Relaxed point defects in Ti2Ge3Si (Pmma)

Each is one defect in a periodic cell, named by the atoms that it adds and removes. Nearby atoms may have rearranged, and its site needn't be the most stable one. Unless it was free, the lattice is the bulk crystal's, which may come from another functional.

Sb in place of one Ti atom (Ge48SbSi16Ti31), relaxed in r2SCAN:
96
Lattice="7.2783 -7.2206 0 14.5567 0 0 29.1133 0 14.2516" pbc="T T T"
Ge 10.037 -5.366 0.775
Ge 20.896 -5.366 0.775
Ge 13.617 -1.855 0.775
Ge 17.316 -1.855 0.775
Ge 13.643 -5.419 0.87
Ge 17.29 -5.419 0.87
Ge 6.364 -1.802 0.87
Ge 10.012 -1.802 0.87
Ti 8.188 -3.595 1.548
Ti 11.827 -3.61 1.532
Ti 15.466 -3.625 1.548
Ti 19.106 -3.61 1.532
Ti 4.542 0 1.545
Ti 8.188 0 1.538
Ti 11.835 0 1.545
Sb 15.466 0 1.844
Si 15.466 -5.42 3.574
Si 19.088 -5.4 3.569
Si 26.401 -5.4 3.569
Ge 13.638 -3.616 3.57
Ge 17.295 -3.616 3.57
Ge 20.916 -3.604 3.57
Ge 24.574 -3.604 3.57
Si 11.81 -1.82 3.569
Si 19.123 -1.82 3.569
Si 22.745 -1.801 3.574
Ge 10.004 0 3.574
Ge 20.929 0 3.574
Si 22.745 -5.304 3.723
Si 15.466 -1.917 3.723
Ge 13.512 0 3.715
Ge 17.421 0 3.715
Ti 17.283 -5.418 5.606
Ti 20.914 -5.404 5.641
Ti 24.576 -5.404 5.641
Ti 28.207 -5.418 5.606
Ti 13.635 -1.816 5.641
Ti 17.297 -1.816 5.641
Ti 20.928 -1.802 5.606
Ti 24.561 -1.802 5.606
Ge 19.106 -3.61 6.243
Ge 26.384 -3.61 6.243
Ge 22.745 0 6.245
Ge 22.745 -3.594 6.257
Ge 30.023 -3.626 6.257
Ge 15.466 0 6.283
Ge 19.117 0 6.268
Ge 26.373 0 6.268
Ge 20.923 -3.606 8.02
Ge 24.567 -3.606 8.02
Ge 28.201 -3.614 8.02
Ge 31.845 -3.614 8.02
Ge 17.29 0 8.035
Ge 20.931 0 8.027
Ge 24.559 0 8.027
Ge 28.199 0 8.035
Ti 26.384 -5.415 8.647
Ti 30.023 -5.422 8.645
Ti 33.662 -5.415 8.647
Ti 37.301 -5.414 8.647
Ti 22.745 -1.799 8.645
Ti 26.384 -1.806 8.647
Ti 30.023 -1.807 8.647
Ti 33.662 -1.806 8.647
Si 28.203 -5.42 10.669
Si 31.844 -5.42 10.669
Si 35.484 -5.409 10.667
Si 39.119 -5.409 10.667
Ge 26.384 -3.61 10.662
Ge 30.023 -3.621 10.66
Ge 33.662 -3.61 10.662
Ge 37.301 -3.6 10.66
Si 24.565 -1.801 10.669
Si 28.205 -1.812 10.667
Si 31.841 -1.812 10.667
Si 35.481 -1.801 10.669
Ge 22.745 0 10.674
Ge 26.39 0 10.67
Ge 30.023 0 10.672
Ge 33.656 0 10.67
Ti 31.835 -3.625 12.672
Ti 35.49 -3.596 12.672
Ti 39.113 -3.596 12.672
Ti 42.768 -3.625 12.672
Ti 28.18 0 12.675
Ti 31.866 0 12.675
Ti 35.489 0 12.698
Ti 39.114 0 12.698
Ge 33.643 -5.404 13.317
Ge 37.301 -5.402 13.3
Ge 40.96 -5.404 13.317
Ge 30.023 -1.819 13.3
Ge 33.681 -1.817 13.317
Ge 40.922 -1.817 13.317
Ge 44.58 -5.415 13.361
Ge 37.301 -1.806 13.361

Sb in place of one Ge atom (Ge47SbSi16Ti32), relaxed in r2SCAN:
96
Lattice="7.2783 -7.2206 0 14.5567 0 0 29.1133 0 14.2516" pbc="T T T"
Ge 10.015 -5.416 0.904
Ge 13.651 -5.414 0.893
Ge 17.282 -5.414 0.893
Ge 20.918 -5.416 0.904
Ge 6.372 -1.806 0.893
Ge 10.004 -1.806 0.893
Ge 13.639 -1.804 0.904
Ge 17.294 -1.804 0.904
Ti 8.188 -3.613 1.542
Ti 11.827 -3.61 1.542
Ti 15.466 -3.608 1.542
Ti 19.106 -3.61 1.542
Ti 4.554 0 1.544
Ti 8.188 0 1.54
Ti 11.822 0 1.544
Ti 15.466 0 1.543
Si 15.466 -5.416 3.564
Si 19.104 -5.415 3.564
Si 22.745 -5.415 3.564
Si 26.386 -5.415 3.564
Ge 13.646 -3.611 3.566
Ge 17.287 -3.611 3.566
Ge 20.925 -3.61 3.566
Ge 24.565 -3.61 3.566
Si 11.826 -1.805 3.564
Si 15.466 -1.806 3.564
Si 19.107 -1.805 3.564
Si 22.745 -1.804 3.564
Ge 10.006 0 3.565
Ge 13.646 0 3.566
Ge 17.287 0 3.566
Ge 20.927 0 3.565
Ti 17.285 -5.416 5.589
Ti 20.924 -5.414 5.59
Ti 24.565 -5.414 5.59
Ti 28.205 -5.416 5.589
Ti 13.646 -1.806 5.59
Ti 17.287 -1.806 5.59
Ti 20.926 -1.805 5.589
Ti 24.563 -1.805 5.589
Ge 19.106 -3.61 6.228
Ge 22.745 -3.606 6.228
Ge 26.384 -3.61 6.228
Ge 30.023 -3.614 6.228
Ge 15.466 0 6.211
Ge 19.113 0 6.223
Ge 22.745 0 6.24
Ge 26.377 0 6.223
Ge 20.921 -3.6 8
Ge 24.569 -3.6 8
Ge 28.199 -3.621 8
Ge 31.847 -3.621 8
Ge 17.289 0 7.968
Ge 20.924 0 8.011
Ge 24.566 0 8.011
Ge 28.201 0 7.968
Ti 37.301 -5.381 8.628
Ti 30.023 -1.839 8.628
Ti 26.382 -5.416 8.658
Ti 30.023 -5.419 8.658
Ti 33.664 -5.416 8.658
Ti 22.745 -1.802 8.658
Ti 26.386 -1.805 8.658
Ti 33.661 -1.805 8.658
Si 28.208 -5.42 10.688
Si 31.838 -5.42 10.688
Si 35.416 -5.351 10.688
Si 39.186 -5.351 10.688
Ge 26.384 -3.61 10.686
Ge 30.023 -3.615 10.683
Ge 33.662 -3.61 10.686
Ge 37.301 -3.606 10.683
Si 28.138 -1.87 10.688
Si 31.908 -1.87 10.688
Si 24.56 -1.8 10.688
Si 35.487 -1.8 10.688
Ge 22.745 0 10.686
Ge 26.38 0 10.688
Sb 30.023 0 10.69
Ge 33.666 0 10.688
Ti 31.841 -3.61 12.715
Ti 35.483 -3.61 12.715
Ti 39.12 -3.61 12.715
Ti 42.761 -3.61 12.715
Ti 28.167 0 12.743
Ti 31.879 0 12.743
Ti 35.484 0 12.716
Ti 39.119 0 12.716
Ge 33.655 -5.41 13.376
Ge 37.301 -5.409 13.411
Ge 40.948 -5.41 13.376
Ge 44.58 -5.417 13.366
Ge 30.023 -1.811 13.411
Ge 33.669 -1.811 13.376
Ge 37.301 -1.804 13.366
Ge 40.933 -1.811 13.376

Sb in place of one Si atom (Ge48SbSi15Ti32), relaxed in r2SCAN:
96
Lattice="7.2783 -7.2206 0 14.5567 0 0 29.1133 0 14.2516" pbc="T T T"
Ge 10.012 -5.414 0.837
Ge 20.926 -5.414 0.839
Ge 13.648 -5.414 0.886
Ge 17.29 -5.414 0.887
Ge 6.366 -1.789 0.87
Ge 10.016 -1.79 0.869
Ge 13.644 -1.818 0.869
Ge 17.295 -1.818 0.87
Ti 11.829 -7.217 1.535
Ti 15.469 -7.214 1.536
Ti 19.11 -7.218 1.535
Ti 8.191 -3.559 1.497
Ti 11.829 -3.61 1.534
Ti 15.469 -3.614 1.536
Ti 19.11 -3.61 1.534
Ti 15.469 -0.049 1.498
Ge 17.283 -7.215 3.566
Ge 28.211 -7.214 3.566
Si 15.47 -5.414 3.564
Si 19.102 -5.414 3.568
Sb 22.748 -5.414 3.568
Si 26.392 -5.414 3.569
Ge 13.654 -3.615 3.565
Ge 17.284 -3.613 3.566
Ge 20.844 -3.528 3.567
Ge 24.651 -3.526 3.566
Si 11.831 -1.803 3.565
Si 15.469 -1.81 3.558
Si 19.109 -1.804 3.565
Si 22.747 -1.798 3.558
Ge 13.566 -0.08 3.566
Ge 17.372 -0.081 3.567
Ti 17.285 -5.414 5.595
Ti 20.877 -5.414 5.632
Ti 24.617 -5.414 5.633
Ti 28.21 -5.414 5.596
Ti 13.652 -1.804 5.596
Ti 17.287 -1.804 5.597
Ti 20.93 -1.803 5.597
Ti 24.564 -1.803 5.597
Ge 30.026 -7.217 6.242
Ge 30.026 -3.611 6.241
Ge 19.098 -3.601 6.257
Ge 22.747 -3.602 6.293
Ge 26.396 -3.601 6.255
Ge 15.469 -0.005 6.292
Ge 19.118 -0.006 6.255
Ge 26.376 -0.006 6.255
Ge 24.576 -7.218 8.033
Ge 35.475 -7.218 8.034
Ge 20.918 -3.61 8.036
Ge 24.576 -3.61 8.033
Ge 28.211 -3.607 8.022
Ge 31.84 -3.607 8.024
Ge 20.932 0 8.023
Ge 24.562 0 8.023
Ti 26.393 -5.414 8.669
Ti 30.026 -5.414 8.662
Ti 33.658 -5.414 8.668
Ti 37.304 -5.414 8.667
Ti 22.747 -1.806 8.665
Ti 26.386 -1.803 8.666
Ti 30.026 -1.801 8.665
Ti 33.665 -1.804 8.666
Ge 30.026 -7.217 10.687
Ge 33.662 -7.219 10.688
Ge 37.304 -7.219 10.687
Ge 40.945 -7.22 10.688
Si 28.208 -5.414 10.688
Si 31.843 -5.414 10.688
Si 35.483 -5.414 10.69
Si 39.125 -5.414 10.69
Ge 26.389 -3.608 10.688
Ge 30.026 -3.611 10.687
Ge 33.662 -3.608 10.688
Ge 37.304 -3.609 10.687
Si 24.567 -1.803 10.689
Si 28.205 -1.804 10.688
Si 31.846 -1.804 10.689
Si 35.484 -1.803 10.689
Ti 42.764 -7.219 12.711
Ti 46.4 -7.219 12.711
Ti 31.844 -3.609 12.711
Ti 35.483 -3.607 12.711
Ti 39.124 -3.607 12.711
Ti 42.764 -3.609 12.71
Ti 28.205 -0.001 12.711
Ti 31.846 0 12.712
Ge 37.304 -5.414 13.335
Ge 40.95 -5.414 13.348
Ge 33.665 -1.804 13.35
Ge 40.943 -1.804 13.349
Ge 33.657 -5.414 13.351
Ge 44.583 -5.414 13.366
Ge 30.026 -1.809 13.351
Ge 37.304 -1.798 13.351

Ga in place of one Ti atom (GaGe48Si16Ti31), relaxed in r2SCAN:
96
Lattice="7.2783 -7.2206 0 14.5567 0 0 29.1133 0 14.2516" pbc="T T T"
Ge 10.007 -5.414 0.895
Ge 13.643 -5.414 0.9
Ge 17.29 -5.414 0.894
Ge 20.92 -5.414 0.892
Ge 6.367 -1.802 0.885
Ge 10.006 -1.8 0.884
Ge 13.645 -1.804 0.885
Ge 17.284 -1.807 0.884
Ti 15.467 -7.213 1.527
Ti 22.743 -7.218 1.526
Ti 8.186 -3.609 1.526
Ti 11.825 -3.605 1.527
Ti 15.467 -3.614 1.527
Ti 19.104 -3.606 1.528
Ti 4.547 -0.002 1.527
Ti 11.826 -0.001 1.528
Ge 17.291 -7.216 3.562
Ge 28.201 -7.219 3.557
Si 15.468 -5.414 3.551
Si 19.115 -5.414 3.565
Si 22.743 -5.414 3.55
Si 26.373 -5.414 3.554
Ge 13.644 -3.609 3.557
Ge 17.291 -3.611 3.562
Ge 20.926 -3.603 3.557
Ge 24.56 -3.602 3.554
Si 11.826 -1.801 3.554
Si 15.465 -1.81 3.552
Si 19.104 -1.805 3.555
Si 22.744 -1.797 3.552
Ge 13.648 -0.003 3.558
Ge 17.281 -0.005 3.555
Ti 17.292 -5.414 5.593
Ti 20.895 -5.414 5.57
Ti 24.589 -5.414 5.558
Ti 28.212 -5.414 5.582
Ti 13.654 -1.817 5.574
Ti 17.278 -1.814 5.576
Ti 20.933 -1.791 5.574
Ti 24.557 -1.793 5.576
Ge 22.733 -7.216 6.217
Ge 30.024 -7.219 6.232
Ge 22.734 -3.612 6.217
Ge 26.392 -3.603 6.215
Ge 30.024 -3.609 6.232
Ge 19.113 -0.004 6.216
Ge 19.118 -3.594 6.275
Ge 26.396 -0.014 6.275
Ge 31.834 -7.219 8.005
Ge 35.527 -7.143 8.04
Ge 20.971 -3.686 8.04
Ge 24.584 -3.553 7.959
Ge 28.198 -3.604 7.998
Ge 31.834 -3.609 8.004
Ge 17.305 -0.053 7.959
Ge 20.919 -0.004 7.999
Ti 26.395 -1.787 8.645
Ti 33.673 -1.821 8.645
Ti 26.368 -5.414 8.668
Ti 30.015 -5.414 8.669
Ti 33.645 -5.414 8.666
Ti 22.736 -1.791 8.674
Ti 30.014 -1.817 8.675
Ga 37.556 -5.415 8.776
Ge 30.016 -7.216 10.702
Si 28.195 -5.415 10.706
Si 31.838 -5.414 10.71
Si 35.45 -5.414 10.676
Ge 26.39 -3.593 10.685
Ge 30.016 -3.613 10.702
Ge 33.648 -3.605 10.693
Ge 37.3 -3.563 10.724
Si 24.567 -1.789 10.699
Si 28.197 -1.813 10.7
Si 31.846 -1.819 10.698
Si 35.475 -1.796 10.7
Ge 26.37 -0.003 10.693
Ge 30.02 -0.044 10.725
Ge 33.668 -0.015 10.685
Si 39.189 -5.413 10.777
Ti 35.478 -7.213 12.717
Ti 42.755 -7.217 12.731
Ti 46.393 -7.215 12.733
Ti 31.837 -3.613 12.733
Ti 35.479 -3.615 12.717
Ti 39.123 -3.606 12.732
Ti 42.755 -3.612 12.732
Ti 31.844 -0.001 12.732
Ge 33.659 -5.414 13.36
Ge 37.3 -5.414 13.38
Ge 40.941 -5.414 13.374
Ge 44.575 -5.414 13.384
Ge 30.018 -1.803 13.359
Ge 33.662 -1.809 13.358
Ge 37.297 -1.804 13.359
Ge 40.94 -1.799 13.358

Ga in place of one Ge atom (GaGe47Si16Ti32), relaxed in r2SCAN:
96
Lattice="7.2783 -7.2206 0 14.5567 0 0 29.1133 0 14.2516" pbc="T T T"
Ge 10.003 -5.412 0.874
Ge 13.649 -5.414 0.892
Ge 17.289 -5.414 0.892
Ge 20.936 -5.412 0.874
Ge 6.371 -1.804 0.892
Ge 10.01 -1.803 0.892
Ge 13.657 -1.805 0.874
Ge 17.281 -1.805 0.874
Ti 11.826 -7.219 1.53
Ti 15.469 -7.219 1.538
Ti 19.112 -7.219 1.53
Ti 22.747 -7.219 1.531
Ti 8.191 -3.605 1.539
Ti 11.83 -3.608 1.534
Ti 15.469 -3.613 1.539
Ti 19.108 -3.609 1.534
Ge 17.29 -7.219 3.567
Ge 20.929 -7.219 3.564
Ge 24.566 -7.219 3.563
Ge 28.204 -7.219 3.566
Si 15.469 -5.414 3.563
Si 19.11 -5.415 3.561
Si 22.747 -5.414 3.563
Si 26.385 -5.415 3.561
Ge 13.649 -3.608 3.567
Ge 17.289 -3.608 3.567
Ge 20.927 -3.61 3.567
Ge 24.568 -3.609 3.567
Si 11.832 -1.802 3.561
Si 15.469 -1.804 3.563
Si 19.106 -1.803 3.56
Si 22.747 -1.804 3.563
Ti 17.29 -5.417 5.594
Ti 20.928 -5.415 5.594
Ti 24.567 -5.415 5.594
Ti 28.204 -5.417 5.593
Ti 13.65 -1.802 5.594
Ti 17.288 -1.803 5.593
Ti 20.925 -1.801 5.593
Ti 24.569 -1.801 5.594
Ge 30.026 -7.219 6.239
Ge 19.108 -3.609 6.236
Ge 22.747 -3.609 6.246
Ge 26.387 -3.609 6.236
Ge 30.026 -3.609 6.246
Ge 22.748 -7.219 6.256
Ge 26.377 -7.219 6.254
Ge 33.674 -7.219 6.254
Ge 28.206 -7.219 8.013
Ge 31.846 -7.219 8.014
Ge 20.923 -3.604 8.014
Ge 24.572 -3.604 8.013
Ge 28.201 -3.614 8.014
Ge 31.851 -3.614 8.013
Ge 24.554 -7.219 8.054
Ge 35.498 -7.219 8.053
Ti 37.305 -5.39 8.638
Ti 30.026 -1.827 8.638
Ti 26.388 -5.415 8.659
Ti 30.026 -5.416 8.658
Ti 33.664 -5.415 8.659
Ti 22.748 -1.801 8.658
Ti 26.386 -1.803 8.659
Ti 33.666 -1.803 8.659
Ge 30.026 -7.219 10.687
Ge 33.66 -7.219 10.69
Ga 37.304 -7.219 10.688
Ge 40.948 -7.219 10.69
Si 28.207 -5.414 10.692
Si 31.845 -5.414 10.692
Si 35.497 -5.428 10.692
Si 39.111 -5.428 10.692
Ge 26.387 -3.609 10.687
Ge 30.026 -3.61 10.683
Ge 33.665 -3.609 10.687
Ge 37.304 -3.608 10.683
Si 24.566 -1.804 10.692
Si 28.219 -1.79 10.692
Si 31.833 -1.79 10.692
Si 35.485 -1.804 10.692
Ti 35.456 -7.219 12.74
Ti 39.152 -7.219 12.74
Ti 42.766 -7.22 12.72
Ti 46.399 -7.219 12.72
Ti 31.844 -3.609 12.719
Ti 35.486 -3.609 12.718
Ti 39.122 -3.609 12.718
Ti 42.765 -3.609 12.718
Ge 37.304 -5.435 13.323
Ge 30.026 -1.783 13.322
Ge 33.659 -5.409 13.367
Ge 40.95 -5.409 13.366
Ge 44.582 -5.412 13.369
Ge 33.671 -1.809 13.366
Ge 37.304 -1.807 13.369
Ge 40.937 -1.809 13.367

Ga in place of one Si atom (GaGe48Si15Ti32), relaxed in r2SCAN:
96
Lattice="7.2783 -7.2206 0 14.5567 0 0 29.1133 0 14.2516" pbc="T T T"
Ge 9.996 -5.414 0.914
Ge 13.649 -5.414 0.887
Ge 17.289 -5.414 0.888
Ge 20.943 -5.414 0.915
Ge 6.365 -1.795 0.884
Ge 10.017 -1.795 0.884
Ge 13.643 -1.813 0.885
Ge 17.296 -1.813 0.884
Ti 11.831 -7.217 1.535
Ti 15.469 -7.215 1.535
Ti 19.108 -7.218 1.535
Ti 8.191 -3.57 1.501
Ti 11.831 -3.611 1.535
Ti 15.469 -3.613 1.536
Ti 19.108 -3.611 1.535
Ti 15.47 -0.038 1.502
Ge 17.286 -7.219 3.569
Ge 28.208 -7.218 3.568
Si 15.469 -5.414 3.563
Si 19.107 -5.414 3.567
Ga 22.748 -5.414 3.564
Si 26.387 -5.414 3.567
Ge 13.652 -3.61 3.568
Ge 17.286 -3.61 3.569
Ge 20.917 -3.599 3.568
Ge 24.578 -3.599 3.568
Si 11.83 -1.803 3.563
Si 15.469 -1.801 3.557
Si 19.108 -1.804 3.563
Si 22.747 -1.807 3.556
Ge 13.639 -0.008 3.569
Ge 17.3 -0.009 3.568
Ti 17.285 -5.414 5.598
Ti 20.884 -5.414 5.632
Ti 24.61 -5.414 5.632
Ti 28.21 -5.414 5.598
Ti 13.652 -1.804 5.598
Ti 17.286 -1.804 5.599
Ti 20.93 -1.804 5.598
Ti 24.564 -1.804 5.598
Ge 22.747 -7.197 6.21
Ge 19.099 -3.601 6.244
Ge 22.747 -3.632 6.211
Ge 26.395 -3.602 6.244
Ge 30.026 -3.606 6.243
Ge 19.117 -0.006 6.244
Ge 22.748 -0.001 6.243
Ge 26.377 -0.006 6.244
Ge 28.207 -7.22 8.02
Ge 31.844 -7.22 8.021
Ge 20.933 -3.607 8.006
Ge 24.562 -3.607 8.004
Ge 28.207 -3.608 8.02
Ge 31.844 -3.608 8.02
Ge 17.284 0 8.004
Ge 28.211 0 8.005
Ti 26.384 -5.414 8.653
Ti 30.025 -5.414 8.66
Ti 33.667 -5.414 8.654
Ti 37.304 -5.414 8.655
Ti 22.747 -1.801 8.662
Ti 26.386 -1.804 8.658
Ti 30.026 -1.806 8.662
Ti 33.665 -1.804 8.658
Ge 30.026 -7.219 10.688
Ge 33.666 -7.218 10.685
Ge 37.304 -7.219 10.687
Ge 40.942 -7.218 10.685
Si 28.205 -5.414 10.689
Si 31.847 -5.414 10.69
Si 35.485 -5.414 10.687
Si 39.123 -5.414 10.687
Ge 26.385 -3.61 10.685
Ge 30.026 -3.609 10.688
Ge 33.666 -3.61 10.685
Ge 37.304 -3.608 10.687
Si 24.568 -1.804 10.691
Si 28.205 -1.803 10.691
Si 31.846 -1.803 10.69
Si 35.484 -1.804 10.691
Ti 35.484 -7.219 12.715
Ti 39.124 -7.219 12.714
Ti 42.761 -7.216 12.714
Ti 46.404 -7.216 12.715
Ti 31.847 -3.612 12.714
Ti 35.484 -3.609 12.714
Ti 39.124 -3.609 12.714
Ti 42.761 -3.612 12.714
Ge 33.673 -5.414 13.378
Ge 37.304 -5.414 13.374
Ge 40.935 -5.414 13.376
Ge 44.582 -5.414 13.366
Ge 30.026 -1.804 13.37
Ge 33.665 -1.804 13.357
Ge 37.304 -1.803 13.37
Ge 40.943 -1.804 13.357

P in place of one Ti atom (Ge48PSi16Ti31), relaxed in r2SCAN:
96
Lattice="7.2783 -7.2206 0 14.5567 0 0 29.1133 0 14.2516" pbc="T T T"
Ge 9.989 -5.471 0.857
Ge 20.949 -5.471 0.858
Ge 13.658 -5.403 0.855
Ge 17.281 -5.403 0.855
Ge 6.379 -1.814 0.856
Ge 10.002 -1.814 0.855
Ge 13.671 -1.747 0.857
Ge 17.268 -1.746 0.857
Ti 11.856 -7.219 1.522
Ti 15.469 -7.219 1.526
Ti 19.083 -7.219 1.522
Ti 8.191 -3.613 1.518
Ti 11.83 -3.609 1.497
Ti 15.469 -3.605 1.517
Ti 19.108 -3.608 1.497
P 15.47 -0.002 2.259
Si 19.081 -5.392 3.541
Si 26.414 -5.392 3.54
Ge 13.642 -3.602 3.542
Ge 17.296 -3.601 3.542
Ge 20.921 -3.616 3.542
Ge 24.574 -3.616 3.542
Si 11.803 -1.825 3.54
Si 19.136 -1.825 3.54
Ge 17.281 -7.219 3.559
Ge 28.214 -7.219 3.559
Si 15.469 -5.405 3.551
Si 22.747 -5.349 3.647
Si 15.469 -1.87 3.649
Si 22.748 -1.812 3.551
Ge 20.789 -7.219 3.659
Ge 24.706 -7.219 3.659
Ti 17.286 -5.411 5.586
Ti 20.917 -5.405 5.61
Ti 24.578 -5.405 5.61
Ti 28.209 -5.411 5.586
Ti 13.638 -1.813 5.611
Ti 17.3 -1.813 5.611
Ti 20.931 -1.807 5.586
Ti 24.564 -1.807 5.586
Ge 30.026 -7.219 6.231
Ge 19.108 -3.609 6.235
Ge 22.747 -3.601 6.244
Ge 26.386 -3.609 6.235
Ge 30.026 -3.617 6.245
Ge 22.747 -7.22 6.25
Ge 26.397 -7.219 6.255
Ge 33.655 -7.219 6.255
Ge 24.567 -7.219 8.02
Ge 28.211 -7.219 8.016
Ge 31.84 -7.219 8.016
Ge 35.484 -7.219 8.021
Ge 20.926 -3.607 8.013
Ge 24.569 -3.607 8.013
Ge 28.204 -3.611 8.014
Ge 31.847 -3.611 8.014
Ti 26.385 -5.414 8.646
Ti 30.026 -5.416 8.644
Ti 33.666 -5.414 8.646
Ti 37.304 -5.414 8.645
Ti 22.747 -1.802 8.644
Ti 26.388 -1.803 8.646
Ti 30.025 -1.804 8.645
Ti 33.663 -1.803 8.646
Ge 30.026 -7.219 10.673
Ge 33.671 -7.219 10.679
Ge 37.304 -7.219 10.681
Ge 40.937 -7.219 10.679
Si 28.202 -5.415 10.676
Si 31.849 -5.415 10.676
Si 35.488 -5.41 10.679
Si 39.12 -5.41 10.679
Ge 26.386 -3.609 10.675
Ge 30.026 -3.613 10.668
Ge 33.665 -3.609 10.675
Ge 37.304 -3.605 10.667
Si 24.57 -1.802 10.676
Si 28.209 -1.808 10.679
Si 31.842 -1.807 10.679
Si 35.481 -1.802 10.676
Ti 35.469 -7.219 12.698
Ti 39.138 -7.219 12.698
Ti 42.759 -7.219 12.703
Ti 46.406 -7.219 12.703
Ti 31.836 -3.621 12.69
Ti 35.494 -3.596 12.689
Ti 39.114 -3.596 12.689
Ti 42.772 -3.621 12.69
Ge 44.583 -5.414 13.333
Ge 37.304 -1.803 13.333
Ge 33.672 -5.397 13.367
Ge 37.304 -5.421 13.381
Ge 40.936 -5.397 13.367
Ge 30.026 -1.797 13.38
Ge 33.658 -1.82 13.367
Ge 40.95 -1.82 13.367

P in place of one Ge atom (Ge47PSi16Ti32), relaxed in r2SCAN:
96
Lattice="7.2783 -7.2206 0 14.5567 0 0 29.1133 0 14.2516" pbc="T T T"
Ge 10.011 -5.418 0.893
Ge 13.645 -5.416 0.879
Ge 17.288 -5.416 0.879
Ge 20.922 -5.418 0.893
Ge 6.367 -1.805 0.879
Ge 10.009 -1.805 0.879
Ge 13.643 -1.803 0.893
Ge 17.29 -1.803 0.893
Ti 8.188 -3.613 1.535
Ti 11.827 -3.61 1.538
Ti 15.466 -3.608 1.535
Ti 19.106 -3.61 1.538
Ti 4.553 0 1.542
Ti 8.188 0 1.536
Ti 11.824 0 1.542
Ti 15.466 0 1.542
Si 15.466 -5.416 3.562
Si 19.105 -5.414 3.565
Si 22.745 -5.416 3.563
Si 26.385 -5.414 3.565
Ge 13.648 -3.611 3.566
Ge 17.285 -3.611 3.566
Ge 20.926 -3.61 3.566
Ge 24.564 -3.61 3.566
Si 11.826 -1.807 3.565
Si 15.466 -1.805 3.563
Si 19.107 -1.807 3.565
Si 22.745 -1.805 3.562
Ge 10.007 0 3.565
Ge 13.647 0 3.568
Ge 17.286 0 3.568
Ge 20.926 0 3.565
Ti 17.284 -5.412 5.595
Ti 20.925 -5.416 5.595
Ti 24.565 -5.416 5.595
Ti 28.206 -5.412 5.595
Ti 13.646 -1.805 5.595
Ti 17.286 -1.805 5.595
Ti 20.928 -1.809 5.595
Ti 24.562 -1.809 5.595
Ge 19.106 -3.61 6.249
Ge 22.745 -3.611 6.237
Ge 26.384 -3.61 6.249
Ge 30.023 -3.61 6.237
Ge 15.466 0 6.232
Ge 19.114 0 6.229
Ge 22.745 0 6.24
Ge 26.376 0 6.229
Ge 20.933 -3.623 8.019
Ge 24.556 -3.623 8.019
Ge 28.211 -3.598 8.019
Ge 31.835 -3.598 8.019
Ge 17.301 0 7.989
Ge 20.927 0 8.014
Ge 24.562 0 8.014
Ge 28.189 0 7.989
Ti 37.301 -5.463 8.71
Ti 26.385 -5.414 8.659
Ti 30.023 -5.409 8.662
Ti 33.661 -5.414 8.659
Ti 22.745 -1.811 8.662
Ti 26.383 -1.806 8.659
Ti 30.023 -1.758 8.71
Ti 33.663 -1.806 8.659
Si 28.2 -5.413 10.687
Si 31.846 -5.413 10.687
Si 35.495 -5.428 10.686
Si 39.108 -5.428 10.686
Ge 26.384 -3.61 10.686
Ge 30.023 -3.607 10.693
Ge 33.662 -3.61 10.686
Ge 37.301 -3.613 10.693
Si 24.568 -1.807 10.687
Si 28.216 -1.793 10.686
Si 31.83 -1.793 10.686
Si 35.478 -1.807 10.687
Ge 22.745 0 10.686
Ge 26.392 0 10.679
P 30.023 0 10.685
Ge 33.654 0 10.679
Ti 31.845 -3.611 12.712
Ti 35.479 -3.609 12.712
Ti 39.124 -3.609 12.712
Ti 42.757 -3.611 12.712
Ti 28.256 0 12.664
Ti 31.791 0 12.664
Ti 35.475 0 12.711
Ti 39.127 0 12.711
Ge 33.673 -5.424 13.359
Ge 37.301 -5.396 13.387
Ge 40.93 -5.424 13.359
Ge 44.58 -5.418 13.361
Ge 30.023 -1.824 13.387
Ge 33.651 -1.797 13.359
Ge 37.301 -1.802 13.361
Ge 40.951 -1.797 13.359
